Relaxed point defects in BaC2B4N2 (Cmce)

Each is one defect in a periodic cell, named by the atoms that it adds and removes. Nearby atoms may have rearranged, and its site needn't be the most stable one. Unless it was free, the lattice is the bulk crystal's, which may come from another functional.

One N vacancy (B32Ba8C16N15), relaxed in r2SCAN:
71
Lattice="5.2341 9.0567 0 0 -18.1134 0 -10.4681 -9.0567 -10.4019" pbc="T T T"
N -7.855 -24.812 -7.877
N -5.234 -20.289 -7.889
N -7.847 -15.755 -7.877
B -6.661 -10.467 -7.877
B -3.807 -10.467 -7.877
C -6.537 -22.552 -7.753
N -7.82 -20.297 -7.795
B -6.505 -19.53 -7.845
C -6.537 -18.007 -7.751
C -3.931 -18.007 -7.751
B -7.842 -17.251 -7.842
N -5.234 -15.74 -7.782
B -6.547 -14.996 -7.837
B -3.921 -14.996 -7.837
C -6.542 -13.443 -7.754
C -3.926 -13.443 -7.754
B -5.234 -12.712 -7.85
C -6.536 -8.986 -7.776
C -3.933 -8.986 -7.776
B -7.86 -8.194 -7.842
N -5.234 -6.727 -7.793
B -6.55 -5.965 -7.849
B -3.918 -5.965 -7.849
C -3.931 -4.439 -7.753
B -5.234 -3.672 -7.844
N -2.648 -2.184 -7.795
B -3.963 -1.417 -7.845
B -5.234 -8.21 -7.659
B -5.234 -17.241 -7.641
B -2.593 -12.737 -7.64
B -2.641 -3.68 -7.64
Ba -2.631 -9.817 -5.166
Ba 0 -5.202 -5.163
Ba -2.603 -0.761 -5.166
Ba 0 3.796 -5.177
B -1.32 -16.703 -2.656
N -2.617 -15.957 -2.702
B -1.298 -12.175 -2.666
B 1.298 -12.175 -2.666
N 0 -11.43 -2.723
B 0 -9.938 -2.677
B -1.318 -7.645 -2.667
B 1.318 -7.645 -2.667
N -2.617 -6.9 -2.702
B -1.299 -3.119 -2.655
B 1.299 -3.119 -2.655
N 0 -2.372 -2.703
B 1.32 1.411 -2.656
B -2.617 -14.464 -2.648
C -1.307 -13.701 -2.559
N -2.616 -11.423 -2.601
C -1.309 -9.174 -2.578
C 1.309 -9.174 -2.578
N 0 -6.895 -2.603
B -2.617 -5.408 -2.648
C -1.308 -4.644 -2.553
C 1.308 -4.644 -2.553
N -2.618 -2.366 -2.601
B 0 -0.88 -2.645
N 0 2.161 -2.594
C 1.307 4.412 -2.559
C -1.31 -0.117 -2.549
C 1.31 -0.117 -2.549
B 0 -14.456 -2.436
B 2.615 -9.929 -2.435
B 0 -5.402 -2.43
B 2.619 -0.872 -2.435
Ba 0 -8.394 -0.05
Ba 0 -17.399 -0.036
Ba 2.599 -12.853 -0.025
Ba 2.635 -3.796 -0.025
